Relaxed structures: Ia-3 Pr2O3(110) on Fd-3m Si(110)

1 cell of Pr2O3(110) on 4 of Si(110), with [1-11] along [1-1-1]; the film is strained by −3.2% and −3.2% in the plane and +3.8% along its normal. The learned potential PET-MAD placed the film on the substrate, for up to three pairs of terminations. DFT then relaxed up to 6 Å on each side of the interface, with the rest of the substrate held and the rest of the film rigid, and the same atoms of each slab alone.

The interface (8 H, 60 O, 40 Pr and 96 Si atoms), relaxed in r2SCAN+rVV10:
204
Lattice="7.6806 5.431 0 -7.6806 5.431 0 0 0 57.6" pbc="T T F"
H 0.008 2.223 7.134
H -5.749 4.58 7.134
H -1.909 4.58 7.134
H 1.932 4.58 7.134
H 5.772 4.58 7.134
H -3.832 7.654 7.134
H 0.008 7.654 7.134
H 3.848 7.654 7.134
Si -5.753 5.451 8.35
Si -1.913 5.451 8.35
Si 1.927 5.451 8.35
Si 5.768 5.451 8.35
Si 0.008 1.355 8.351
Si -3.832 6.786 8.351
Si 0.008 6.786 8.351
Si 3.849 6.786 8.351
Si -5.754 4.077 10.249
Si -1.914 4.077 10.249
Si 1.927 4.077 10.249
Si 5.767 4.077 10.249
Si -3.834 2.723 10.25
Si 0.006 2.723 10.25
Si 3.846 2.723 10.25
Si 0.006 8.154 10.25
Si 0.004 1.359 12.163
Si -5.758 5.435 12.164
Si -1.918 5.435 12.164
Si 1.922 5.435 12.164
Si 5.763 5.435 12.164
Si -3.836 6.79 12.163
Si 0.004 6.79 12.163
Si 3.844 6.79 12.163
Si -3.84 2.716 14.077
Si 0 2.716 14.077
Si 3.84 2.715 14.077
Si -5.76 4.073 14.077
Si -1.92 4.073 14.077
Si 1.92 4.073 14.077
Si 5.76 4.073 14.077
Si 0 8.146 14.077
Si 0 1.358 15.997
Si -5.76 5.431 15.997
Si -1.92 5.431 15.997
Si 1.92 5.431 15.997
Si 5.76 5.431 15.997
Si -3.84 6.789 15.997
Si 0 6.789 15.997
Si 3.84 6.789 15.997
Si -3.84 2.715 17.918
Si 0 2.716 17.918
Si 3.84 2.716 17.918
Si -5.76 4.073 17.918
Si -1.92 4.073 17.918
Si 1.92 4.073 17.918
Si 5.76 4.073 17.918
Si 0 8.146 17.918
Si 0 1.358 19.838
Si -5.76 5.431 19.838
Si -1.92 5.431 19.838
Si 1.92 5.431 19.838
Si 5.76 5.431 19.838
Si -3.84 6.789 19.838
Si 0 6.789 19.838
Si 3.84 6.789 19.838
Si -3.84 2.715 21.758
Si 0 2.716 21.758
Si 3.84 2.715 21.758
Si -5.76 4.073 21.758
Si -1.92 4.073 21.758
Si 1.92 4.073 21.758
Si 5.76 4.073 21.758
Si 0 8.146 21.758
Si 0 1.358 23.678
Si -5.76 5.431 23.678
Si -1.92 5.431 23.678
Si 1.92 5.431 23.678
Si 5.76 5.431 23.678
Si -3.84 6.789 23.678
Si 0 6.789 23.678
Si 3.84 6.789 23.678
Si -0.024 2.725 25.596
Si 1.918 4.046 25.569
Si -1.942 4.081 25.593
Si 0.023 8.117 25.646
Si -3.825 8.152 25.619
Si -1.897 9.482 25.558
Si 1.929 9.488 25.567
Si 3.836 8.118 25.66
Si -5.771 5.453 27.433
Si -0.003 1.359 27.492
Si -1.913 5.415 27.531
Si 1.94 5.392 27.513
Si 5.753 5.42 27.454
Si -3.839 6.786 27.536
Si 0.013 6.761 27.608
Si 3.842 6.782 27.658
Si 1.871 3.727 29.142
Si -1.884 9.385 29.236
Si -5.751 4.256 29.397
Si -0.086 2.6 29.526
Si -3.872 2.941 29.482
Si -1.886 4.122 29.465
Si 0.097 8.259 29.471
Si -3.779 8.138 29.582
O -3.731 7.335 31.038
O 0.077 7.556 30.998
O 3.719 7.74 31.053
Pr 5.659 6.234 31.267
Pr 1.977 6.025 31.42
Pr -5.939 6.331 31.622
Pr -1.704 6.111 31.817
O 0.204 4.913 32.142
O 3.912 5.056 32.133
O -0.196 10.691 32.061
Pr 0.248 8.893 33.299
O -1.821 1.867 33.405
O -5.404 4.872 33.41
O 1.783 2.348 33.455
Pr -3.824 3.122 33.457
Pr 3.872 3.309 33.582
O 1.89 7.199 33.566
O -1.736 7.699 33.634
O -2.268 4.853 33.703
Pr -0.207 3.537 33.884
O 3.867 4.859 35.316
Pr -5.905 6.164 35.338
O -0.115 9.992 35.373
O 0.162 5.138 35.569
Pr 5.789 6.221 35.558
Pr -1.909 6.257 35.622
O -3.969 7.389 35.693
O 4.025 7.888 35.774
Pr 2.13 6.327 35.859
O 0.011 2.141 35.955
Pr 4.027 3.557 37.376
O -2.058 4.78 37.498
O -5.591 5.225 37.522
O -1.598 7.675 37.536
Pr 0.048 3.785 37.648
Pr 0.039 9.347 37.666
O 2.123 4.791 37.806
O 5.66 5.242 37.8
O 1.664 7.667 37.782
Pr -3.951 3.526 37.938
O 0.028 2.188 39.403
Pr -2.037 6.324 39.428
O -3.963 7.877 39.478
Pr -5.733 6.254 39.712
Pr 1.948 6.252 39.715
O 3.995 7.397 39.664
O -0.104 5.114 39.769
O 0.18 10.062 39.947
O -3.818 4.892 40.023
Pr 5.934 6.189 40.003
Pr 0.168 3.551 41.489
O 2.233 4.838 41.647
O -1.766 7.274 41.632
O 1.771 7.714 41.621
Pr 3.855 3.161 41.763
Pr -3.841 3.298 41.778
O 1.806 1.846 41.907
O -1.732 2.308 41.924
O 5.491 4.839 41.896
Pr -0.131 8.958 42.053
O -3.816 4.9 43.524
O -0.128 4.621 43.606
Pr 1.811 6.152 43.554
Pr -1.891 6.255 43.83
Pr 5.79 6.265 43.83
O 0.163 10.551 43.766
O 3.728 7.395 43.897
Pr -5.593 6.354 44.107
O 0.032 7.611 44.133
O -3.653 7.884 44.052
Pr -3.656 3.572 45.657
O -1.601 2.257 45.767
O 5.641 4.782 45.76
O 2.105 5.211 45.769
Pr 0.019 3.912 45.926
Pr 0.044 9.191 45.924
O 1.668 2.253 46.042
O -5.57 4.81 46.082
O -2.04 5.29 46.089
Pr 3.722 3.521 46.161
Pr 5.684 6.339 47.7
O 0.049 7.632 47.759
O 3.762 7.891 47.786
Pr 1.954 6.252 47.973
O -3.701 7.482 48.035
Pr -5.758 6.269 48.087
O -0.101 10.484 48.063
O 0.158 4.587 48.252
O 3.898 4.904 48.306
Pr -1.771 6.19 48.381
O -5.38 4.701 49.718
O -1.649 1.863 49.842
Pr 0.289 8.899 49.776
O 1.838 2.489 49.959
Pr -3.804 3.121 50.041
Pr 3.892 3.39 49.984
O -2.106 4.737 50.132
O 1.882 7.18 50.114
O -1.785 7.965 50.156
Pr -0.189 3.495 50.284

The strained slab of Ia-3 Pr2O3(110) alone (60 O and 40 Pr atoms), relaxed in r2SCAN+rVV10:
100
Lattice="7.6806 5.431 0 -7.6806 5.431 0 0 0 33.6" pbc="T T F"
O 0.09 7.717 7.321
Pr 5.524 6.527 7.41
O 3.747 8.029 7.385
O -3.662 7.304 7.515
O 7.553 5.469 7.568
Pr 1.932 6.416 7.651
Pr -5.738 6.488 7.706
O 0.257 4.784 7.884
Pr -1.629 6.353 7.873
O 3.959 5.129 8.019
Pr 0.189 9.164 9.148
O -5.452 5.041 9.419
O -1.785 1.98 9.464
O 1.763 2.431 9.459
Pr 3.905 3.38 9.534
Pr -3.819 3.352 9.588
O 1.822 7.436 9.72
O -1.665 7.852 9.711
O -2.184 5.003 9.76
Pr -0.169 3.708 9.887
O 3.875 5.004 11.325
Pr -5.916 6.311 11.403
O -0.124 10.178 11.404
O 0.192 5.266 11.592
Pr 5.789 6.361 11.646
Pr -1.865 6.426 11.664
O -3.953 7.524 11.709
O -3.633 2.586 11.872
Pr 2.143 6.474 11.918
O 0.03 2.306 11.977
Pr 4.031 3.698 13.421
O -2.054 4.921 13.543
O -5.587 5.366 13.566
O -1.595 7.816 13.58
Pr 0.052 3.926 13.692
Pr 0.042 9.488 13.711
O 2.126 4.933 13.85
O 5.664 5.383 13.845
O 1.667 7.808 13.827
Pr -3.947 3.667 13.982
O 0.032 2.33 15.447
Pr -2.034 6.465 15.472
O -3.959 8.019 15.522
O 3.999 7.539 15.708
O -0.1 5.256 15.813
Pr -5.729 6.395 15.757
Pr 1.952 6.393 15.759
Pr 5.938 6.33 16.047
O 0.184 10.203 15.991
O -3.814 5.033 16.067
Pr 0.171 3.693 17.534
O 2.236 4.979 17.691
O -1.762 7.415 17.676
O 1.775 7.856 17.665
Pr 3.859 3.303 17.807
Pr -3.837 3.439 17.822
O 5.495 4.98 17.941
O 1.81 1.987 17.952
O -1.728 2.45 17.968
Pr -0.127 9.1 18.097
O -3.812 5.041 19.568
Pr 1.815 6.294 19.598
O -0.125 4.763 19.651
O 0.167 10.692 19.81
Pr -1.887 6.397 19.874
Pr 5.794 6.406 19.874
O 3.732 7.536 19.941
O -3.65 8.026 20.096
Pr -5.59 6.496 20.151
O 0.036 7.752 20.177
Pr -3.652 3.714 21.701
O -1.597 2.399 21.811
O 5.645 4.924 21.804
O 2.109 5.352 21.813
Pr 0.023 4.053 21.97
Pr 0.048 9.332 21.968
O 1.672 2.394 22.086
O -5.566 4.952 22.126
O -2.036 5.431 22.133
Pr 3.726 3.662 22.205
Pr 5.687 6.481 23.744
O 0.053 7.773 23.803
O 3.765 8.033 23.831
Pr 1.957 6.393 24.017
Pr -5.754 6.411 24.131
O -3.697 7.623 24.08
O -0.097 10.626 24.107
O 0.162 4.729 24.296
O 3.902 5.045 24.35
Pr -1.767 6.332 24.425
O -5.376 4.842 25.762
Pr 0.293 9.04 25.82
O -1.645 2.005 25.886
O 1.842 2.631 26.003
Pr 3.896 3.531 26.029
Pr -3.8 3.262 26.085
O -2.102 4.879 26.176
O 1.886 7.322 26.158
O -1.781 8.107 26.2
Pr -0.186 3.636 26.328

The interface (8 H, 60 O, 40 Pr and 96 Si atoms), relaxed in r2SCAN+rVV10:
204
Lattice="7.6806 5.431 0 -7.6806 5.431 0 0 0 57.6" pbc="T T F"
H 0.008 2.223 7.281
H -5.749 4.58 7.281
H -1.909 4.58 7.281
H 1.932 4.58 7.281
H 5.772 4.58 7.281
H -3.832 7.654 7.281
H 0.008 7.654 7.281
H 3.848 7.654 7.281
Si 0.008 1.355 8.497
Si -5.753 5.451 8.496
Si -1.913 5.451 8.496
Si 1.927 5.451 8.496
Si 5.768 5.451 8.496
Si -3.832 6.786 8.497
Si 0.008 6.786 8.497
Si 3.849 6.786 8.497
Si -3.834 2.723 10.397
Si 0.006 2.723 10.397
Si 3.846 2.723 10.397
Si -5.754 4.077 10.395
Si -1.914 4.077 10.395
Si 1.927 4.077 10.395
Si 5.767 4.077 10.395
Si 0.006 8.154 10.397
Si 0.004 1.359 12.309
Si -5.758 5.435 12.31
Si -1.918 5.435 12.31
Si 1.922 5.435 12.31
Si 5.763 5.435 12.31
Si -3.836 6.79 12.309
Si 0.004 6.79 12.309
Si 3.844 6.79 12.309
Si -3.84 2.716 14.224
Si 0 2.716 14.224
Si 3.84 2.715 14.224
Si -5.76 4.073 14.224
Si -1.92 4.073 14.224
Si 1.92 4.073 14.224
Si 5.76 4.073 14.224
Si 0 8.146 14.224
Si 0 1.358 16.144
Si -5.76 5.431 16.144
Si -1.92 5.431 16.144
Si 1.92 5.431 16.144
Si 5.76 5.431 16.144
Si -3.84 6.789 16.144
Si 0 6.789 16.144
Si 3.84 6.789 16.144
Si -3.84 2.715 18.064
Si 0 2.716 18.064
Si 3.84 2.716 18.064
Si -5.76 4.073 18.064
Si -1.92 4.073 18.064
Si 1.92 4.073 18.064
Si 5.76 4.073 18.064
Si 0 8.146 18.064
Si 0 1.358 19.984
Si -5.76 5.431 19.984
Si -1.92 5.431 19.984
Si 1.92 5.431 19.984
Si 5.76 5.431 19.984
Si -3.84 6.789 19.984
Si 0 6.789 19.984
Si 3.84 6.789 19.984
Si -3.84 2.715 21.904
Si 0 2.716 21.904
Si 3.84 2.715 21.904
Si -5.76 4.073 21.904
Si -1.92 4.073 21.904
Si 1.92 4.073 21.904
Si 5.76 4.073 21.904
Si 0 8.146 21.904
Si 0 1.358 23.825
Si -5.76 5.431 23.825
Si -1.92 5.431 23.825
Si 1.92 5.431 23.825
Si 5.76 5.431 23.825
Si -3.84 6.789 23.825
Si 0 6.789 23.825
Si 3.84 6.789 23.825
Si 0.003 2.71 25.747
Si 3.843 2.75 25.682
Si 0.005 8.163 25.703
Si -5.769 4.085 25.778
Si -1.918 4.058 25.753
Si 1.925 4.077 25.759
Si 5.767 4.089 25.785
Si 3.834 8.14 25.758
Si -3.86 6.78 27.516
Si -1.924 5.49 27.623
Si 0.041 6.76 27.553
Si -0.039 1.389 27.693
Si 1.939 5.395 27.726
Si -5.782 5.469 27.712
Si 3.868 6.765 27.683
Si 5.778 5.393 27.789
Si -1.955 4.17 29.548
Si -3.836 7.984 29.46
Si 0.103 8.025 29.474
Si -0.135 2.729 29.631
Si -3.787 2.754 29.571
Si 1.913 3.86 29.559
Si -1.876 9.204 29.584
Si 1.948 9.411 29.555
O -5.745 4.609 31.141
O 2.006 4.62 31.091
O -1.98 4.963 31.077
O 5.803 4.334 31.186
Pr 4.005 5.86 31.359
Pr -0.027 0.45 31.642
Pr 0.117 5.908 31.576
Pr -4.062 6.199 31.835
O 1.613 1.751 32.35
O 5.655 6.449 32.913
Pr -1.892 3.312 33.19
O 2.716 6.419 33.164
O -0.073 7.46 33.206
Pr 1.946 8.715 33.378
O -3.561 7.75 33.453
Pr 2.116 3.567 33.571
O -0.044 4.569 33.573
O -3.738 4.602 33.733
Pr -1.676 9.005 33.802
O 0.342 10.293 33.833
Pr 0.309 6.185 35.302
O 1.851 1.992 35.388
O -1.728 2.515 35.398
Pr 3.936 6.541 35.444
Pr -3.766 6.369 35.55
O 2.331 4.878 35.581
O 1.893 7.909 35.626
O 5.52 4.871 35.713
O -1.669 7.4 35.675
Pr -0.107 0.738 35.798
Pr 1.838 3.487 37.309
O -3.777 4.783 37.283
O -0.088 5.041 37.358
O 0.189 9.991 37.544
Pr -1.858 3.417 37.593
O -3.909 7.709 37.649
Pr -1.857 8.847 37.595
O 4.055 7.225 37.828
O 0.057 2.055 37.903
Pr 2.129 8.783 37.883
Pr -3.638 6.146 39.37
O 2.109 4.437 39.513
O 5.647 4.878 39.501
O -1.573 7.432 39.528
Pr 0.05 5.755 39.644
Pr 0.034 0.461 39.659
O -2 4.44 39.788
O -5.537 4.903 39.805
O 1.686 7.433 39.777
Pr 3.744 6.122 39.933
O 0.059 2.063 41.404
Pr -1.994 8.747 41.434
O -3.934 7.216 41.487
O 4.039 7.714 41.646
Pr 1.984 3.419 41.71
Pr 1.985 8.859 41.71
O -0.077 9.989 41.777
O 0.222 5.048 41.933
Pr -1.718 3.518 41.988
O 3.907 4.774 42.013
Pr 0.222 0.72 43.487
O -5.404 4.838 43.647
O 1.817 7.374 43.609
O -1.716 7.819 43.633
Pr 3.923 6.379 43.759
Pr -3.767 6.51 43.778
O -1.683 1.955 43.917
O 1.855 2.405 43.911
O -2.142 4.83 43.893
Pr -0.076 6.12 44.049
O 3.887 4.756 45.544
Pr 1.831 8.942 45.585
O -0.083 10.484 45.624
O 0.197 4.554 45.825
Pr -1.879 3.453 45.856
O 3.765 7.709 45.878
Pr -1.844 8.835 45.865
Pr 2.14 3.321 46.118
O -3.617 7.198 46.123
O 0.077 7.47 46.157
Pr 4.065 6.157 47.627
O -1.586 2.024 47.771
O -5.545 4.449 47.826
O -2.044 4.848 47.844
Pr 0.106 0.414 47.921
Pr 0.022 5.905 47.993
O 5.742 4.443 48.071
O 2.143 4.883 48.086
O 1.756 2.083 48.197
Pr -3.875 6.199 48.394
O -0.046 7.589 49.606
Pr -2.072 3.302 49.715
O 3.694 7.18 49.685
Pr 2.013 3.565 49.929
Pr 2.018 8.838 49.916
O -0.046 4.311 50.005
O -3.615 7.984 50.016
O 0.19 10.499 50.125
O -3.789 4.694 50.182
Pr -1.601 9.049 50.201

The strained slab of Ia-3 Pr2O3(110) alone (60 O and 40 Pr atoms), relaxed in r2SCAN+rVV10:
100
Lattice="7.6806 5.431 0 -7.6806 5.431 0 0 0 33.6" pbc="T T F"
Pr 4.166 6.018 7.409
O -1.596 1.849 7.507
O -5.644 4.292 7.489
O -2.005 5.026 7.457
Pr 0.064 0.2 7.654
O 2.131 4.971 7.686
Pr 0.05 5.833 7.714
O 5.605 4.411 7.828
O 1.629 1.792 7.914
Pr -4.054 5.973 7.905
Pr -2.007 3.307 9.22
O 0.061 7.416 9.312
O 3.769 7.124 9.374
Pr 2.041 3.369 9.506
O -0.054 4.538 9.619
O -3.616 7.608 9.557
Pr 1.985 8.763 9.618
O -3.82 4.727 9.887
Pr -1.7 8.834 9.94
O 0.214 10.39 9.864
Pr 0.276 6.053 11.422
O 1.808 1.9 11.499
O -1.712 2.388 11.497
O 2.315 4.776 11.555
Pr -3.784 6.338 11.667
Pr 3.922 6.467 11.681
O 5.519 4.777 11.806
O -1.662 7.286 11.846
O 1.842 7.758 11.829
Pr -0.12 0.679 11.942
Pr 1.849 3.43 13.436
O -3.766 4.726 13.411
O -0.077 4.984 13.486
Pr -1.847 3.361 13.72
Pr -1.846 8.79 13.723
O 0.2 9.934 13.671
O -3.898 7.652 13.777
O 0.068 1.998 14.03
O 4.066 7.168 13.955
Pr 2.14 8.726 14.011
Pr -3.627 6.089 15.497
O 2.12 4.38 15.64
O 5.658 4.821 15.629
O -1.562 7.375 15.655
Pr 0.046 0.404 15.786
Pr 0.061 5.698 15.771
O -1.988 4.383 15.915
O -5.526 4.846 15.932
O 1.697 7.376 15.904
Pr 3.756 6.065 16.061
O 0.07 2.006 17.532
O -3.923 7.159 17.614
Pr -1.983 8.69 17.562
Pr 1.995 3.362 17.837
O 4.05 7.657 17.774
Pr 1.996 8.802 17.838
O -0.066 9.932 17.905
Pr -1.707 3.461 18.115
O 3.918 4.717 18.141
O 0.233 4.991 18.06
Pr 0.233 0.663 19.615
O 1.828 7.317 19.737
O -5.393 4.781 19.774
O -1.705 7.762 19.761
Pr 3.934 6.322 19.886
Pr -3.756 6.453 19.905
O -1.672 1.898 20.044
O 1.866 2.348 20.039
O -2.131 4.773 20.021
Pr -0.065 6.063 20.176
O 3.898 4.699 21.672
Pr 1.842 8.885 21.713
O -0.072 10.427 21.752
Pr -1.868 3.396 21.984
O 0.208 4.497 21.953
O 3.776 7.652 22.005
Pr -1.832 8.778 21.993
Pr 2.151 3.264 22.246
O -3.606 7.141 22.25
O 0.088 7.413 22.284
Pr 4.076 6.1 23.755
O -1.575 1.967 23.898
Pr 0.117 0.356 24.048
O -5.534 4.392 23.954
O -2.033 4.791 23.972
Pr 0.033 5.848 24.121
O 5.753 4.386 24.198
O 2.154 4.825 24.214
O 1.768 2.026 24.324
Pr -3.864 6.142 24.521
O -0.035 7.532 25.733
Pr -2.061 3.245 25.843
O 3.705 7.123 25.812
Pr 2.03 8.781 26.043
Pr 2.024 3.508 26.056
O -0.035 4.254 26.132
O -3.604 7.927 26.143
O -3.777 4.637 26.309
Pr -1.59 8.992 26.328
O 0.201 10.442 26.253
